Relaxed structures from a DFT study of a vacancy of Si next to interstitial H in Si (Fd-3m)

They can include metastable forms, forms that only their symmetry keeps from distorting, and reference structures, such as a clean host or a free molecule. Many lattices were held, and may come from another functional. Learned potentials proposed many of the starting structures, and made any amorphous part.

A supercell with the defect (1 H and 215 Si atoms, charge +1), relaxed in r2SCAN:
216
Lattice="16.3327 0 0 0 0 16.3327 0 -16.3327 0" pbc="T T T"
Si 0.698 -15.631 0.573
Si 6.131 -15.652 0.677
Si 11.576 -15.671 0.686
Si 3.412 -12.921 0.677
Si 8.852 -12.935 0.68
Si 14.293 -12.919 0.678
Si 0.68 -10.202 0.677
Si 6.122 -10.211 0.68
Si 11.57 -10.209 0.681
Si 3.398 -7.481 0.68
Si 8.834 -7.498 0.685
Si 14.286 -7.488 0.686
Si 0.662 -4.758 0.686
Si 6.123 -4.763 0.681
Si 11.535 -4.798 0.7
Si 3.413 -2.039 0.677
Si 8.845 -2.047 0.686
Si 14.191 -2.142 0.781
Si 4.759 -14.296 2.03
Si 10.214 -14.295 2.038
Si 15.632 -14.341 1.983
Si 2.036 -11.574 2.03
Si 7.484 -11.574 2.037
Si 12.928 -11.567 2.044
Si 10.201 -8.856 2.043
Si 4.759 -8.849 2.037
Si 15.651 -8.847 2.041
Si 2.038 -6.118 2.038
Si 7.476 -6.131 2.043
Si 4.765 -3.404 2.043
Si 1.989 -0.699 1.982
Si 7.486 -0.681 2.041
Si 12.918 -6.142 2.053
Si 10.191 -3.415 2.053
Si 15.629 -3.448 2.087
Si 12.885 -0.703 2.086
Si 3.372 -15.652 3.368
Si 8.851 -15.657 3.4
Si 14.285 -15.671 3.396
Si 0.681 -12.96 3.368
Si 6.122 -12.935 3.398
Si 11.57 -12.934 3.401
Si 3.398 -10.211 3.398
Si 8.842 -10.216 3.405
Si 14.29 -10.209 3.402
Si 0.676 -7.482 3.401
Si 6.117 -7.491 3.404
Si 11.559 -7.501 3.412
Si 3.399 -4.762 3.401
Si 8.832 -4.773 3.412
Si 14.271 -4.798 3.437
Si 11.535 -2.062 3.437
Si 0.662 -2.047 3.396
Si 6.123 -2.042 3.401
Si 15.648 -11.587 4.743
Si 4.746 -0.684 4.743
Si 2.033 -14.299 4.75
Si 7.487 -14.294 4.757
Si 12.933 -14.294 4.757
Si 4.762 -11.571 4.756
Si 10.208 -11.574 4.764
Si 7.483 -8.85 4.764
Si 12.928 -8.856 4.77
Si 2.039 -8.845 4.757
Si 4.758 -6.125 4.764
Si 10.201 -6.131 4.77
Si 15.648 -6.142 4.781
Si 2.038 -3.399 4.757
Si 7.477 -3.405 4.77
Si 12.918 -3.415 4.78
Si 10.191 -0.685 4.781
Si 15.647 -0.685 4.765
Si 0.677 -15.656 6.121
Si 6.119 -15.652 6.111
Si 11.571 -15.657 6.121
Si 3.401 -12.932 6.113
Si 8.847 -12.935 6.124
Si 14.291 -12.935 6.12
Si 0.681 -10.213 6.111
Si 6.123 -10.21 6.123
Si 11.567 -10.216 6.129
Si 3.398 -7.486 6.124
Si 8.842 -7.491 6.13
Si 14.286 -7.498 6.137
Si 0.676 -4.762 6.121
Si 6.117 -4.766 6.129
Si 11.559 -4.774 6.139
Si 3.398 -2.042 6.12
Si 8.834 -2.046 6.137
Si 14.286 -2.047 6.127
Si 4.768 -14.289 7.473
Si 10.214 -14.294 7.484
Si 15.655 -14.29 7.481
Si 2.044 -11.564 7.473
Si 7.489 -11.569 7.482
Si 12.934 -11.574 7.487
Si 10.208 -8.85 7.489
Si 15.651 -8.852 7.491
Si 4.763 -8.844 7.482
Si 2.039 -6.118 7.484
Si 7.483 -6.125 7.489
Si 12.928 -6.132 7.495
Si 4.759 -3.399 7.487
Si 10.201 -3.405 7.495
Si 15.651 -3.403 7.485
Si 2.043 -0.678 7.481
Si 7.481 -0.681 7.49
Si 12.93 -0.681 7.485
Si 14.294 -15.652 8.841
Si 3.41 -15.649 8.834
Si 0.684 -12.922 8.834
Si 6.13 -12.929 8.841
Si 11.573 -12.935 8.85
Si 3.404 -10.203 8.841
Si 8.848 -10.21 8.849
Si 14.291 -10.211 8.85
Si 6.123 -7.485 8.849
Si 3.398 -4.76 8.849
Si 14.29 -4.763 8.848
Si 0.68 -2.038 8.841
Si 6.122 -2.041 8.849
Si 11.57 -2.042 8.848
Si 8.86 -15.652 8.852
Si 0.681 -7.473 8.852
Si 11.567 -7.491 8.855
Si 8.842 -4.766 8.855
Si 2.06 -14.273 10.183
Si 7.498 -14.289 10.203
Si 12.942 -14.296 10.213
Si 4.772 -11.56 10.199
Si 10.215 -11.571 10.209
Si 15.663 -11.564 10.203
Si 2.044 -8.835 10.203
Si 7.489 -8.844 10.208
Si 12.934 -8.849 10.212
Si 4.762 -6.118 10.209
Si 10.208 -6.125 10.213
Si 15.648 -6.105 10.225
Si 2.036 -3.391 10.212
Si 7.484 -3.399 10.212
Si 12.928 -3.405 10.206
Si 4.768 -0.67 10.203
Si 10.229 -0.684 10.226
Si 15.658 -0.675 10.201
Si 0.7 -15.632 11.532
Si 11.604 -15.652 11.6
Si 6.137 -15.649 11.561
Si 3.413 -12.92 11.558
Si 8.859 -12.932 11.57
Si 14.294 -12.921 11.56
Si 0.684 -10.195 11.561
Si 6.13 -10.203 11.568
Si 11.573 -10.211 11.573
Si 3.401 -7.474 11.57
Si 8.847 -7.486 11.573
Si 14.291 -7.481 11.573
Si 6.122 -4.76 11.573
Si 11.57 -4.762 11.573
Si 0.681 -4.73 11.598
Si 3.412 -2.039 11.559
Si 8.852 -2.042 11.573
Si 14.294 -2.039 11.558
Si 4.788 -14.273 12.912
Si 10.221 -14.3 12.938
Si 15.698 -14.269 12.908
Si 7.498 -11.565 12.927
Si 12.942 -11.574 12.935
Si 2.06 -11.544 12.911
Si 4.768 -8.835 12.927
Si 10.214 -8.845 12.933
Si 15.655 -8.842 12.928
Si 2.033 -6.112 12.938
Si 7.488 -6.118 12.933
Si 12.933 -6.119 12.933
Si 4.759 -3.391 12.935
Si 10.215 -3.399 12.933
Si 7.491 -0.678 12.928
Si 2.064 -0.635 12.907
Si 15.633 -3.345 12.98
Si 12.991 -0.699 12.983
Si 8.851 -15.656 14.294
Si 3.439 -15.632 14.271
Si 14.403 -15.635 14.276
Si 11.604 -12.961 14.291
Si 0.7 -12.893 14.27
Si 6.137 -12.923 14.287
Si 3.41 -10.195 14.287
Si 8.86 -10.214 14.29
Si 14.294 -10.202 14.291
Si 0.677 -7.482 14.295
Si 6.119 -7.473 14.29
Si 11.571 -7.482 14.295
Si 8.851 -4.762 14.295
Si 14.285 -4.758 14.31
Si 3.373 -4.73 14.291
Si 6.131 -2.038 14.291
Si 11.576 -2.047 14.31
Si 0.7 -1.937 14.269
Si 2.064 -14.268 15.606
Si 7.491 -14.29 15.649
Si 4.768 -11.564 15.641
Si 15.658 -11.563 15.646
Si 2.043 -8.842 15.649
Si 4.77 -0.675 15.646
Si 12.99 -14.343 15.671
Si 10.228 -11.587 15.656
Si 7.481 -8.852 15.653
Si 12.93 -8.847 15.653
Si 4.746 -6.104 15.655
Si 10.19 -6.142 15.656
Si 15.647 -6.126 15.657
Si 7.486 -3.403 15.653
Si 12.885 -3.448 15.675
Si 1.99 -3.344 15.671
Si 10.207 -0.686 15.657
H 15.048 -1.287 16.258
